Relaxed structures from a DFT study of these cases:
- (cyclopentadienyl)tris(dimethylamido)hafnium adsorbed on a full inhibitor layer of bis(dimethylamino)dimethylsilane (bound by SiMe2(NMe2)2 + H* → SiC4H12N* + C2H7N; 1.7 per nm²) on amorphous HfO2 with 6.7 OH per nm²
- the reaction O-H* + HfCp(NMe2)3 → O-Hf(C5H5)(NMe2)2* + HNMe2 (HfCp(NMe2)3 = (cyclopentadienyl)tris(dimethylamido)hafnium) at a full inhibitor layer of bis(dimethylamino)dimethylsilane (bound by SiMe2(NMe2)2 + H* → SiC4H12N* + C2H7N; 1.7 per nm²) on amorphous HfO2 with 6.7 OH per nm²
- the reaction O-[C4H12NSi]* + HfCp(NMe2)3 → O-Hf(C5H5)(NMe2)2* + [C4H12NSi]NMe2 (HfCp(NMe2)3 = (cyclopentadienyl)tris(dimethylamido)hafnium) at a full inhibitor layer of bis(dimethylamino)dimethylsilane (bound by SiMe2(NMe2)2 + H* → SiC4H12N* + C2H7N; 1.7 per nm²) on amorphous HfO2 with 6.7 OH per nm²
- (cyclopentadienyl)tris(dimethylamido)hafnium adsorbed on a full inhibitor layer of bis(dimethylamino)dimethylsilane (bound by SiMe2(NMe2)2 + H* → SiC4H12N* + C2H7N; 1.7 per nm²), less one molecule per cell, on amorphous HfO2 with 6.7 OH per nm²
- the reaction O-H* + HfCp(NMe2)3 → O-Hf(C5H5)(NMe2)2* + HNMe2 (HfCp(NMe2)3 = (cyclopentadienyl)tris(dimethylamido)hafnium) at a full inhibitor layer of bis(dimethylamino)dimethylsilane (bound by SiMe2(NMe2)2 + H* → SiC4H12N* + C2H7N; 1.7 per nm²), less one molecule per cell, on amorphous HfO2 with 6.7 OH per nm²
- the reaction O-[C4H12NSi]* + HfCp(NMe2)3 → O-Hf(C5H5)(NMe2)2* + [C4H12NSi]NMe2 (HfCp(NMe2)3 = (cyclopentadienyl)tris(dimethylamido)hafnium) at a full inhibitor layer of bis(dimethylamino)dimethylsilane (bound by SiMe2(NMe2)2 + H* → SiC4H12N* + C2H7N; 1.7 per nm²), less one molecule per cell, on amorphous HfO2 with 6.7 OH per nm²

They can include metastable forms and reference structures, such as a clean host or a free molecule. Learned potentials proposed many of the starting structures, and made any amorphous part.

A slab (C19H59Hf29N5O63Si2), relaxed in r2SCAN+rVV10 with the first 49 atoms held:
177
Lattice="11.0452 0 0 -0.3012 10.8186 0 0 0 32.5" pbc="T T F"
H 3.936 6.808 6
O 4.147 7.473 6.655
H 0.503 1.544 7.021
H 2.618 3.776 7.005
O 1.034 0.885 7.479
O 1.971 3.436 7.627
H 6.892 8.544 7.691
O 1.544 9.102 7.869
O 9.528 8.735 8.066
Hf 3.057 7.979 8.209
H 4.377 10.627 8.22
O 2.018 6.307 8.3
O 4.565 9.685 8.312
O 6.901 8.257 8.61
Hf -0.088 9.996 8.559
O 10.165 4.413 8.75
Hf 2.333 1.742 8.914
O 4.261 1.958 8.916
Hf 1.026 4.792 8.981
H 6.879 6.044 8.958
O 9.872 0.572 9.287
O 6.962 5.309 9.578
O 7.571 2.533 9.751
Hf 8.725 8.243 9.782
O 1.72 0.124 9.932
Hf 5.617 9.168 10.042
O 1.548 3.061 10.13
Hf 8.717 4.309 10.109
O 3.958 7.954 10.117
Hf 5.618 2.347 10.356
O 9.403 6.454 10.389
O 10.53 9.066 10.431
O 5.564 0.263 10.567
Hf 8.797 1.012 10.78
O 7.66 9.826 10.836
O 0.983 5.385 10.872
O 5.046 4.194 10.951
O 6.887 7.56 10.973
O 9.74 2.813 11.216
Hf 6.206 5.764 11.69
O 1.466 8.172 11.661
Hf 0.733 10.249 11.7
Hf -0.152 6.857 11.828
Hf 0.517 3.438 11.92
O 7.726 4.499 11.956
O 4.279 2.079 12.061
O 6.846 1.814 12.203
Hf 3.387 7.977 12.179
O 5.192 9.052 12.168
O 9.966 0.172 12.265
O 4.18 6.118 12.344
O 0.996 1.488 12.353
O 2.789 10.184 12.547
Hf 5.149 0.297 12.631
O 10.293 5.038 12.601
Hf 7.386 8.703 12.737
Hf 4.04 3.967 12.818
O 9.411 8.102 12.791
O 2.076 3.963 13.148
O 6.752 6.896 13.465
O 6.697 10.466 13.477
Hf 7.489 3.147 13.592
O 5.805 4.298 13.618
O 0.458 9.912 13.732
O 0.385 6.875 13.918
Hf 10.796 1.067 13.995
O -0.054 3.158 14.226
O 3.018 8.12 14.241
O 8.871 1.748 14.265
O 4.446 0.092 14.529
Hf 10.24 5.16 14.586
Hf 10.16 8.607 14.745
O 8.294 4.717 14.819
O 7.95 8.775 14.831
Hf 2.255 10.085 14.771
H 5.789 4.924 14.936
O 3.87 2.795 14.964
Hf 7.913 0.154 15.123
O 1.568 1.219 15.098
O 6.56 1.887 15.054
Hf 1.881 3.322 15.117
O 3.22 5.222 15.057
Hf 7.449 6.718 15.364
Hf 1.937 6.81 15.367
O 9.629 10.531 15.394
O 9.482 6.852 15.631
O 0.757 5.047 15.837
O 5.87 5.388 15.853
O 1.002 8.63 15.857
Hf 4.891 1.403 16.002
O 6.246 10.766 16.686
O 3.128 10.716 16.782
Hf 4.184 4.823 16.853
H 6.157 9.826 16.93
O 6.734 7.674 16.984
O 2.422 3.605 17.201
O 2.972 6.614 17.172
O 5.028 2.938 17.403
H 1.701 4.179 17.497
H 6.112 7.202 17.552
H 8.144 3.057 17.665
H 7.661 4.749 17.697
H 0.638 0.428 17.799
H 3.093 7.382 17.791
H 0.28 9.508 18.044
H 5.716 3.074 18.154
C 7.92 3.899 18.331
Si 2.575 10.434 18.309
C 0.722 10.431 18.419
H 5.201 9.453 18.475
O 4.954 5.481 18.602
H 10.754 5.471 18.667
H 9.436 6.643 18.755
H 0.059 7.193 18.754
H -0.023 3.333 18.933
H 8.822 4.151 18.903
N 3.21 8.875 18.876
C 10.44 6.404 19.133
H 3.163 1.921 19.152
N 6.802 3.572 19.215
C 4.631 8.906 19.221
H 5.019 7.887 19.277
C 3.553 0.942 19.436
H 4.644 0.997 19.415
H 0.394 10.607 19.447
H 7.467 1.604 19.517
H 7.33 6.946 19.48
H 1.43 8.161 19.745
Si 5.891 4.969 19.822
C 0.369 3.179 19.928
H 2.203 4.45 19.964
C 2.488 8.24 19.974
C 7.149 2.471 20.108
H 2.877 7.225 20.126
H 4.804 9.389 20.196
C 7.038 6.332 20.336
H 3.246 0.745 20.469
C 1.545 3.756 20.467
N 10.47 6.319 20.585
H 6.285 2.173 20.701
H 9.95 1.75 20.79
H 7.962 2.744 20.79
H 7.951 5.926 20.781
H 10.77 8.41 20.765
C 10.85 2.334 20.906
H 9.087 7.906 20.908
H 2.602 8.785 20.925
H 4.304 3.467 20.974
H 6.566 6.991 21.07
C 10.118 7.616 21.153
C 4.881 4.35 21.252
H 4.179 5.127 21.568
C 1.711 3.252 21.781
Hf 10.773 4.729 21.873
C 0.631 2.38 22.054
H 5.503 4.096 22.114
H 1.844 6.799 22.113
H 10.226 7.609 22.24
H 2.509 3.502 22.461
N 9.077 4.188 22.901
H 0.465 1.855 22.983
H 9.062 2.084 22.97
H 8.698 6.259 23.106
H 7.473 2.835 23.177
H 7.256 5.245 23.181
C 1.769 6.559 23.175
C 8.546 2.941 23.402
N 0.631 5.701 23.423
C 8.319 5.297 23.458
H 2.718 6.092 23.487
H 1.683 7.509 23.725
H 8.644 2.876 24.498
H 8.372 5.304 24.557
C 0.522 5.368 24.825
H 10.705 4.721 24.999
H 1.419 4.845 25.193
H 0.405 6.271 25.442

A slab (C19H59Hf29N5O63Si2), relaxed in r2SCAN+rVV10 with the first 49 atoms held:
177
Lattice="11.0452 0 0 -0.3012 10.8186 0 0 0 32.5" pbc="T T F"
H 3.936 6.808 6
O 4.147 7.473 6.655
H 0.503 1.544 7.021
H 2.618 3.776 7.005
O 1.034 0.885 7.479
O 1.971 3.436 7.627
H 6.892 8.544 7.691
O 1.544 9.102 7.869
O 9.528 8.735 8.066
Hf 3.057 7.979 8.209
H 4.377 10.627 8.22
O 2.018 6.307 8.3
O 4.565 9.685 8.312
O 6.901 8.257 8.61
Hf -0.088 9.996 8.559
O 10.165 4.413 8.75
Hf 2.333 1.742 8.914
O 4.261 1.958 8.916
Hf 1.026 4.792 8.981
H 6.879 6.044 8.958
O 9.872 0.572 9.287
O 6.962 5.309 9.578
O 7.571 2.533 9.751
Hf 8.725 8.243 9.782
O 1.72 0.124 9.932
Hf 5.617 9.168 10.042
O 1.548 3.061 10.13
Hf 8.717 4.309 10.109
O 3.958 7.954 10.117
Hf 5.618 2.347 10.356
O 9.403 6.454 10.389
O 10.53 9.066 10.431
O 5.564 0.263 10.567
Hf 8.797 1.012 10.78
O 7.66 9.826 10.836
O 0.983 5.385 10.872
O 5.046 4.194 10.951
O 6.887 7.56 10.973
O 9.74 2.813 11.216
Hf 6.206 5.764 11.69
O 1.466 8.172 11.661
Hf 0.733 10.249 11.7
Hf -0.152 6.857 11.828
Hf 0.517 3.438 11.92
O 7.726 4.499 11.956
O 4.279 2.079 12.061
O 6.846 1.814 12.203
Hf 3.387 7.977 12.179
O 5.192 9.052 12.168
O 9.965 0.175 12.263
O 0.996 1.486 12.35
O 4.175 6.119 12.34
Hf 5.159 0.3 12.638
O 10.286 5.038 12.591
O 2.789 10.188 12.555
Hf 4.037 3.972 12.809
O 9.407 8.104 12.8
Hf 7.378 8.687 12.75
O 2.074 3.964 13.147
O 6.749 6.887 13.468
O 6.699 10.457 13.492
Hf 7.483 3.146 13.592
O 5.802 4.299 13.605
O 0.451 9.912 13.729
O 0.396 6.868 13.903
Hf 10.788 1.065 13.99
O -0.062 3.152 14.207
O 3.024 8.12 14.243
O 8.86 1.741 14.282
O 4.457 0.082 14.542
Hf 10.245 5.151 14.575
Hf 10.16 8.606 14.747
O 8.297 4.707 14.83
Hf 2.254 10.083 14.758
H 5.758 4.957 14.908
O 7.93 8.757 14.866
O 6.529 1.882 15.018
O 3.869 2.81 14.968
Hf 7.905 0.153 15.142
O 1.56 1.223 15.088
Hf 1.875 3.32 15.112
O 3.224 5.233 15.051
Hf 7.483 6.685 15.387
Hf 1.93 6.805 15.356
O 9.619 10.526 15.392
O 9.516 6.841 15.613
O 0.762 5.031 15.816
O 5.846 5.407 15.827
O 1.002 8.631 15.844
Hf 4.879 1.424 16.001
O 6.584 0.092 16.77
Hf 4.181 4.834 16.849
O 3.086 10.731 16.765
O 2.432 3.587 17.191
O 2.917 6.581 17.186
O 6.976 7.438 17.16
H 6.2 10.078 17.252
O 5.041 2.952 17.419
H 1.708 4.138 17.518
H 4.881 8.819 17.623
H 0.497 0.274 17.7
H 6.331 6.96 17.696
H 2.943 7.33 17.837
H 8.206 3.15 17.929
H 7.64 4.823 17.915
H 0.248 9.384 18.103
H 5.695 3.063 18.189
Si 2.488 10.43 18.268
C 0.636 10.363 18.385
C 7.895 3.986 18.568
O 5.004 5.525 18.564
H 0.027 4.695 18.708
C 4.609 8.792 18.678
N 3.155 8.88 18.805
H 3.007 1.914 19.1
H 4.949 7.832 19.069
H 8.744 4.275 19.202
H 5.143 9.587 19.225
C 3.411 0.948 19.416
H 4.5 1.039 19.427
N 6.732 3.601 19.375
H 1.42 5.541 19.386
H 0.306 10.603 19.4
C 0.656 4.778 19.612
H 9.622 6.411 19.657
H 7.494 1.691 19.807
H 1.172 3.829 19.763
Si 5.703 4.941 19.905
H 7.274 6.848 20.002
C 2.743 8.476 20.147
C 7.1 2.568 20.334
H 3.001 7.423 20.309
H 1.664 8.584 20.264
H 3.077 0.751 20.439
H 10.936 1.954 20.426
H -0.019 7.221 20.359
C 10.279 6.434 20.539
H 3.977 3.334 20.597
C 6.714 6.262 20.735
N -0.127 5.147 20.769
H 6.233 2.255 20.916
H 3.234 9.062 20.939
H 7.878 2.921 21.026
C 4.416 4.228 21.047
H 3.613 4.957 21.189
H 6.08 6.95 21.302
H 7.433 5.814 21.427
H 9.673 6.737 21.396
C 0.033 2.032 21.494
H 2.166 2.661 21.683
H 4.803 3.963 22.033
H 1.763 6.615 22.048
C 1.229 2.4 22.153
H 9.073 1.506 22.29
C 10.09 1.813 22.477
Hf 10.73 4.312 22.625
C 1.827 6.569 23.135
H 6.844 4.373 23.343
H 2.862 6.301 23.406
C 0.979 2.403 23.548
H 7.887 2.953 23.487
N 8.913 4.795 23.48
H 7.815 6.614 23.525
H 1.644 7.579 23.533
N 0.868 5.619 23.647
C 10.671 2.044 23.748
C 7.761 3.984 23.813
H 9.563 6.781 23.785
C 8.699 6.146 23.984
H 1.694 2.651 24.318
H 10.165 1.969 24.699
H 7.577 3.976 24.9
C 0.912 5.546 25.092
H 8.529 6.137 25.072
H 0.166 4.841 25.471
H 1.899 5.224 25.461
H 0.698 6.524 25.55

A slab (C19H59Hf29N5O63Si2), relaxed in r2SCAN+rVV10 with the first 49 atoms held:
177
Lattice="11.0452 0 0 -0.3012 10.8186 0 0 0 32.5" pbc="T T F"
H 3.936 6.808 6
O 4.147 7.473 6.655
H 0.503 1.544 7.021
H 2.618 3.776 7.005
O 1.034 0.885 7.479
O 1.971 3.436 7.627
H 6.892 8.544 7.691
O 1.544 9.102 7.869
O 9.528 8.735 8.066
Hf 3.057 7.979 8.209
H 4.377 10.627 8.22
O 2.018 6.307 8.3
O 4.565 9.685 8.312
O 6.901 8.257 8.61
Hf -0.088 9.996 8.559
O 10.165 4.413 8.75
Hf 2.333 1.742 8.914
O 4.261 1.958 8.916
Hf 1.026 4.792 8.981
H 6.879 6.044 8.958
O 9.872 0.572 9.287
O 6.962 5.309 9.578
O 7.571 2.533 9.751
Hf 8.725 8.243 9.782
O 1.72 0.124 9.932
Hf 5.617 9.168 10.042
O 1.548 3.061 10.13
Hf 8.717 4.309 10.109
O 3.958 7.954 10.117
Hf 5.618 2.347 10.356
O 9.403 6.454 10.389
O 10.53 9.066 10.431
O 5.564 0.263 10.567
Hf 8.797 1.012 10.78
O 7.66 9.826 10.836
O 0.983 5.385 10.872
O 5.046 4.194 10.951
O 6.887 7.56 10.973
O 9.74 2.813 11.216
Hf 6.206 5.764 11.69
O 1.466 8.172 11.661
Hf 0.733 10.249 11.7
Hf -0.152 6.857 11.828
Hf 0.517 3.438 11.92
O 7.726 4.499 11.956
O 4.279 2.079 12.061
O 6.846 1.814 12.203
Hf 3.387 7.977 12.179
O 5.192 9.052 12.168
O 9.965 0.17 12.264
O 0.992 1.485 12.349
O 4.178 6.116 12.341
O 2.79 10.183 12.548
Hf 5.155 0.299 12.632
O 10.293 5.037 12.598
Hf 7.384 8.698 12.741
Hf 4.038 3.978 12.807
O 9.408 8.1 12.791
O 2.08 3.937 13.149
O 6.749 6.891 13.468
O 6.696 10.462 13.484
Hf 7.492 3.14 13.598
O 5.802 4.282 13.615
O 0.457 9.91 13.73
O 0.384 6.874 13.911
Hf 10.794 1.064 13.993
O -0.06 3.155 14.225
O 3.025 8.122 14.238
O 8.868 1.737 14.266
O 4.441 0.117 14.526
Hf 10.238 5.156 14.584
Hf 10.161 8.601 14.743
O 8.293 4.709 14.82
O 7.944 8.768 14.838
Hf 2.258 10.088 14.759
H 5.796 4.912 14.918
O 3.883 2.821 15.049
O 3.223 5.217 15.033
Hf 7.912 0.144 15.134
O 1.571 1.22 15.088
O 6.565 1.879 15.067
Hf 1.878 3.323 15.127
Hf 7.446 6.711 15.376
Hf 1.942 6.803 15.356
O 9.629 10.523 15.395
O 9.482 6.847 15.628
O 0.763 5.046 15.824
O 5.875 5.37 15.838
O 1.004 8.623 15.851
Hf 4.904 1.393 16.027
O 6.24 10.749 16.702
Hf 4.193 4.79 16.829
O 3.118 10.717 16.765
O 6.731 7.643 17.007
H 6.146 9.816 16.968
O 2.414 3.6 17.211
O 2.978 6.583 17.151
O 5.043 2.912 17.452
H 1.703 4.169 17.535
H 6.146 7.146 17.595
H 7.547 4.723 17.848
H 3.088 7.362 17.756
H 0.171 9.783 17.78
H 0.671 0.707 17.926
H 8.201 3.092 17.99
H 5.677 3.023 18.238
Si 2.518 10.438 18.27
C 0.669 10.563 18.353
C 7.851 3.957 18.565
O 4.994 5.496 18.556
H 5.086 9.37 18.68
H -0.085 4.547 18.813
N 3.047 8.845 18.83
H 3.136 1.88 19.174
H 8.689 4.333 19.166
H 1.16 8.068 19.314
C 4.42 8.814 19.34
C 3.531 0.895 19.435
H 4.621 0.958 19.411
N 6.712 3.579 19.406
H 4.775 7.782 19.382
H 0.325 10.526 19.39
H 1.357 5.278 19.525
C 0.559 4.542 19.711
H 1.031 3.562 19.787
C 2.147 8.172 19.763
H 7.504 1.692 19.89
Si 5.669 4.919 19.911
H 9.672 6.299 19.88
H 2.53 7.168 19.977
H 7.263 6.814 20.072
H 4.499 9.25 20.348
H 10.806 1.724 20.44
C 7.115 2.586 20.394
H 3.232 0.658 20.462
H 3.946 3.301 20.618
H 2.045 8.699 20.726
C 6.676 6.222 20.778
C 10.271 6.193 20.796
H -0.002 6.973 20.774
N 10.856 4.864 20.904
H 6.265 2.287 21.008
C 4.373 4.21 21.047
H 7.907 2.97 21.053
H 3.562 4.934 21.166
H 6.043 6.909 21.346
C 10.967 1.755 21.507
H 7.369 5.747 21.479
H 9.614 6.406 21.642
H 2.065 2.351 21.685
H 4.754 3.975 22.044
C 1.134 2.079 22.161
H 1.769 6.261 22.217
H 8.965 1.229 22.309
C 9.991 1.51 22.495
Hf 10.66 3.983 22.734
C 1.812 6.185 23.304
H 6.776 4.078 23.425
C 0.905 2.029 23.559
H 7.796 2.64 23.551
N 8.848 4.466 23.607
H 2.835 5.882 23.583
H 7.778 6.301 23.682
H 1.65 7.19 23.723
C 10.594 1.682 23.765
N 0.821 5.249 23.782
C 7.68 3.664 23.901
H 9.522 6.432 23.981
C 8.645 5.805 24.144
H 1.634 2.236 24.328
H 10.102 1.574 24.721
H 7.477 3.632 24.984
C 0.85 5.14 25.225
H 8.452 5.77 25.228
H 0.083 4.444 25.58
H 1.825 4.784 25.595
H 0.655 6.111 25.706

A slab (C19H59Hf29N5O63Si2), relaxed in r2SCAN+rVV10 with the first 49 atoms held:
177
Lattice="11.0452 0 0 -0.3012 10.8186 0 0 0 32.5" pbc="T T F"
H 3.936 6.808 6
O 4.147 7.473 6.655
H 0.503 1.544 7.021
H 2.618 3.776 7.005
O 1.034 0.885 7.479
O 1.971 3.436 7.627
H 6.892 8.544 7.691
O 1.544 9.102 7.869
O 9.528 8.735 8.066
Hf 3.057 7.979 8.209
H 4.377 10.627 8.22
O 2.018 6.307 8.3
O 4.565 9.685 8.312
O 6.901 8.257 8.61
Hf -0.088 9.996 8.559
O 10.165 4.413 8.75
Hf 2.333 1.742 8.914
O 4.261 1.958 8.916
Hf 1.026 4.792 8.981
H 6.879 6.044 8.958
O 9.872 0.572 9.287
O 6.962 5.309 9.578
O 7.571 2.533 9.751
Hf 8.725 8.243 9.782
O 1.72 0.124 9.932
Hf 5.617 9.168 10.042
O 1.548 3.061 10.13
Hf 8.717 4.309 10.109
O 3.958 7.954 10.117
Hf 5.618 2.347 10.356
O 9.403 6.454 10.389
O 10.53 9.066 10.431
O 5.564 0.263 10.567
Hf 8.797 1.012 10.78
O 7.66 9.826 10.836
O 0.983 5.385 10.872
O 5.046 4.194 10.951
O 6.887 7.56 10.973
O 9.74 2.813 11.216
Hf 6.206 5.764 11.69
O 1.466 8.172 11.661
Hf 0.733 10.249 11.7
Hf -0.152 6.857 11.828
Hf 0.517 3.438 11.92
O 7.726 4.499 11.956
O 4.279 2.079 12.061
O 6.846 1.814 12.203
Hf 3.387 7.977 12.179
O 5.192 9.052 12.168
O 9.933 0.141 12.27
O 0.954 1.459 12.331
O 4.18 6.117 12.32
Hf 5.147 0.307 12.639
O 10.3 5.03 12.592
O 2.803 10.17 12.557
Hf 7.387 8.715 12.733
Hf 4.021 4.016 12.798
O 9.411 8.084 12.779
O 2.085 3.771 13.142
O 6.746 6.896 13.458
O 6.674 10.462 13.504
Hf 7.486 3.133 13.602
O 5.788 4.263 13.64
O 0.464 9.901 13.727
O 0.403 6.871 13.911
Hf 10.762 1.045 13.979
O 10.945 3.146 14.235
O 8.841 1.718 14.257
O 3.059 8.112 14.267
O 4.419 0.195 14.541
Hf 10.265 5.175 14.573
Hf 10.191 8.583 14.727
O 8.306 4.719 14.802
O 3.251 5.152 14.796
O 7.966 8.771 14.806
Hf 2.269 10.06 14.753
H 5.881 4.92 14.924
O 1.536 1.208 15.069
O 6.545 1.875 15.105
Hf 1.814 3.253 15.138
Hf 7.907 0.131 15.153
O 3.894 2.84 15.218
Hf 7.458 6.738 15.346
O 9.63 10.51 15.383
Hf 2.028 6.784 15.473
O 9.488 6.851 15.63
O 0.813 5.046 15.786
O 5.916 5.395 15.849
O 1.015 8.581 15.85
Hf 4.925 1.344 16.116
Hf 4.132 4.651 16.525
O 3.03 10.696 16.72
O 6.194 10.682 16.689
H 8.254 3.139 16.937
O 6.736 7.785 16.917
H 6.143 9.744 16.964
H 8.646 1.411 17.134
O 3.152 6.27 17.081
O 2.428 3.478 17.173
H 0.475 0.756 17.552
O 5.201 2.958 17.574
H 9.694 5.647 17.569
H 6.168 7.348 17.556
C 8.56 2.381 17.661
H 4.455 8.699 17.696
H -0.067 9.853 17.826
H 1.981 3.97 17.89
H 9.583 2.594 17.999
H 7.265 5.363 18.063
H 10.896 4.51 18.206
Si 2.295 10.517 18.194
C 0.451 10.737 18.198
C 10.119 5.218 18.482
H 9.39 7.764 18.583
H 5.644 5.642 18.723
C 4.119 8.598 18.727
N 7.643 2.275 18.766
C 6.57 5.057 18.843
H 0.434 6.664 18.833
N 2.716 8.954 18.821
Si 6.209 3.219 18.878
H 2.447 5.8 18.867
H 9.334 4.7 19.029
H 4.255 7.552 19.015
H 7.888 0.2 19.077
H 3.16 1.985 19.072
H 0.402 0.142 19.21
H 4.483 0.824 19.25
C 3.397 0.947 19.304
N 10.693 6.262 19.342
H 4.768 9.209 19.382
O 2.117 5.141 19.498
C 9.707 7.336 19.541
C 7.97 1.149 19.626
H 0.362 2.648 19.556
H 6.982 5.364 19.808
H 8.997 1.235 20
H 8.828 6.928 20.037
C 2.199 8.689 20.149
H 10.129 8.11 20.178
H 1.15 8.979 20.225
H 3.115 0.746 20.341
H 2.28 7.624 20.39
H 7.305 1.107 20.486
C 0.313 2.918 20.6
C 5.457 2.95 20.558
H 4.498 3.472 20.609
H 4.091 5.885 20.619
H 5.292 1.921 20.864
H 9.258 3.628 20.867
H 2.75 9.223 20.944
Hf 1.01 5.294 21.21
H 2.387 2.514 21.294
H 6.12 3.419 21.292
C 10.239 3.454 21.287
C 1.381 2.828 21.517
C 4.062 6.075 21.691
H 4.383 7.116 21.867
H 9.073 5.841 22.145
H 4.812 5.429 22.174
N 2.736 5.834 22.21
N -0.06 6.733 22.305
H 9.048 7.594 22.355
H -0.011 8.851 22.441
C 10.62 3.679 22.629
C 9.578 6.671 22.643
H 1.548 8.037 22.674
C 0.925 3.302 22.769
C 0.48 7.956 22.863
H 9.998 4.092 23.407
H 1.516 3.377 23.669
C 2.765 5.917 23.658
H 9.423 6.554 23.729
H 3.174 6.881 23.999
H 0.322 8.007 23.953
H 3.402 5.13 24.094
H 1.763 5.821 24.078

A slab (C17H52Hf29N4O63Si2), relaxed in r2SCAN+rVV10 with the first 49 atoms held:
167
Lattice="11.0452 0 0 -0.3012 10.8186 0 0 0 32.5" pbc="T T F"
H 3.936 6.808 6
O 4.147 7.473 6.655
H 0.503 1.544 7.021
H 2.618 3.776 7.005
O 1.034 0.885 7.479
O 1.971 3.436 7.627
H 6.892 8.544 7.691
O 1.544 9.102 7.869
O 9.528 8.735 8.066
Hf 3.057 7.979 8.209
H 4.377 10.627 8.22
O 2.018 6.307 8.3
O 4.565 9.685 8.312
O 6.901 8.257 8.61
Hf -0.088 9.996 8.559
O 10.165 4.413 8.75
Hf 2.333 1.742 8.914
O 4.261 1.958 8.916
Hf 1.026 4.792 8.981
H 6.879 6.044 8.958
O 9.872 0.572 9.287
O 6.962 5.309 9.578
O 7.571 2.533 9.751
Hf 8.725 8.243 9.782
O 1.72 0.124 9.932
Hf 5.617 9.168 10.042
O 1.548 3.061 10.13
Hf 8.717 4.309 10.109
O 3.958 7.954 10.117
Hf 5.618 2.347 10.356
O 9.403 6.454 10.389
O 10.53 9.066 10.431
O 5.564 0.263 10.567
Hf 8.797 1.012 10.78
O 7.66 9.826 10.836
O 0.983 5.385 10.872
O 5.046 4.194 10.951
O 6.887 7.56 10.973
O 9.74 2.813 11.216
Hf 6.206 5.764 11.69
O 1.466 8.172 11.661
Hf 0.733 10.249 11.7
Hf -0.152 6.857 11.828
Hf 0.517 3.438 11.92
O 7.726 4.499 11.956
O 4.279 2.079 12.061
O 6.846 1.814 12.203
Hf 3.387 7.977 12.179
O 5.192 9.052 12.168
O 9.938 0.138 12.267
O 0.957 1.457 12.33
O 4.184 6.12 12.317
Hf 5.148 0.306 12.637
O 10.308 5.036 12.602
O 2.806 10.171 12.563
Hf 7.393 8.716 12.732
Hf 4.02 4.013 12.791
O 9.414 8.088 12.782
O 2.086 3.765 13.131
O 6.764 6.895 13.457
O 6.677 10.461 13.503
Hf 7.495 3.138 13.6
O 5.789 4.265 13.628
O 0.471 9.9 13.729
O 0.4 6.88 13.924
Hf 10.767 1.043 13.977
O 8.85 1.719 14.247
O 10.946 3.145 14.232
O 3.054 8.117 14.271
O 4.413 0.228 14.537
Hf 10.26 5.182 14.588
Hf 10.193 8.581 14.735
O 8.302 4.716 14.783
O 3.221 5.168 14.774
O 7.974 8.774 14.814
Hf 2.273 10.075 14.761
H 5.854 4.948 14.869
O 1.541 1.205 15.074
O 6.576 1.886 15.121
Hf 1.81 3.255 15.126
Hf 7.913 0.133 15.151
O 3.893 2.849 15.199
Hf 7.447 6.752 15.354
O 9.639 10.511 15.382
Hf 2.013 6.8 15.478
O 9.479 6.851 15.647
O 0.805 5.044 15.795
O 5.875 5.439 15.794
O 1.02 8.599 15.859
Hf 4.943 1.36 16.113
Hf 4.123 4.664 16.485
O 6.152 10.627 16.615
O 6.559 7.815 16.84
H 6.101 9.665 16.819
O 3.076 10.735 16.753
H 8.557 2.239 16.95
H 8.006 4.477 17.065
O 3.164 6.288 17.084
O 2.426 3.495 17.158
H 5.795 7.414 17.266
O 5.275 3.065 17.492
H 8.724 0.574 17.604
H 0.548 0.804 17.564
H 1.877 4.018 17.781
H 0.08 9.883 17.757
C 8.626 1.64 17.864
H 4.577 8.892 17.9
C 7.639 4.641 18.081
H 7.136 5.611 18.111
Si 2.372 10.605 18.246
C 0.526 10.776 18.196
H 9.575 1.896 18.355
Si 6.506 3.256 18.603
H 2.104 5.871 18.609
H 9.214 7.264 18.572
N 7.479 1.842 18.722
H 8.5 4.707 18.754
H -0.084 7.333 18.852
C 4.172 8.675 18.886
N 2.782 9.07 18.932
H 3.204 2.123 19.055
O 1.566 5.261 19.146
H 4.265 7.596 19.061
H 0.407 0.115 19.191
H 4.543 0.991 19.32
C 3.453 1.097 19.331
C 9.987 7.384 19.346
H 6.887 10.653 19.298
H 0.542 2.384 19.397
H 4.793 9.192 19.64
C 7.376 0.819 19.746
H 9.875 8.393 19.768
H 5.124 4.574 20.141
H 9.116 3.088 20.226
C 5.737 3.671 20.248
C 2.218 8.806 20.242
H 8.303 0.753 20.331
H 7.743 6.404 20.301
H 1.165 9.09 20.281
H 3.133 0.921 20.363
H 6.563 1.043 20.437
C 0.266 2.724 20.383
N 9.857 6.365 20.384
H 2.276 7.741 20.478
H 5.086 2.888 20.637
C 10.022 3.109 20.815
Hf 0.438 5.202 20.751
H 6.507 3.888 20.994
C 8.566 6.474 21.026
H 2.747 9.35 21.046
H 2.228 2.736 21.441
C 1.164 2.915 21.466
H 8.459 7.446 21.532
H 8.43 5.694 21.775
H 3.119 5.122 21.981
C 10.125 3.537 22.162
N 1.398 6.321 22.158
H 3.429 6.776 22.512
C 0.426 3.41 22.564
C 2.721 5.936 22.595
H -0.11 7.709 22.58
H 9.314 3.889 22.781
H 1.532 8.282 22.929
C 0.869 7.404 22.954
H 0.827 3.672 23.531
H 2.735 5.601 23.645
H 0.758 7.118 24.013
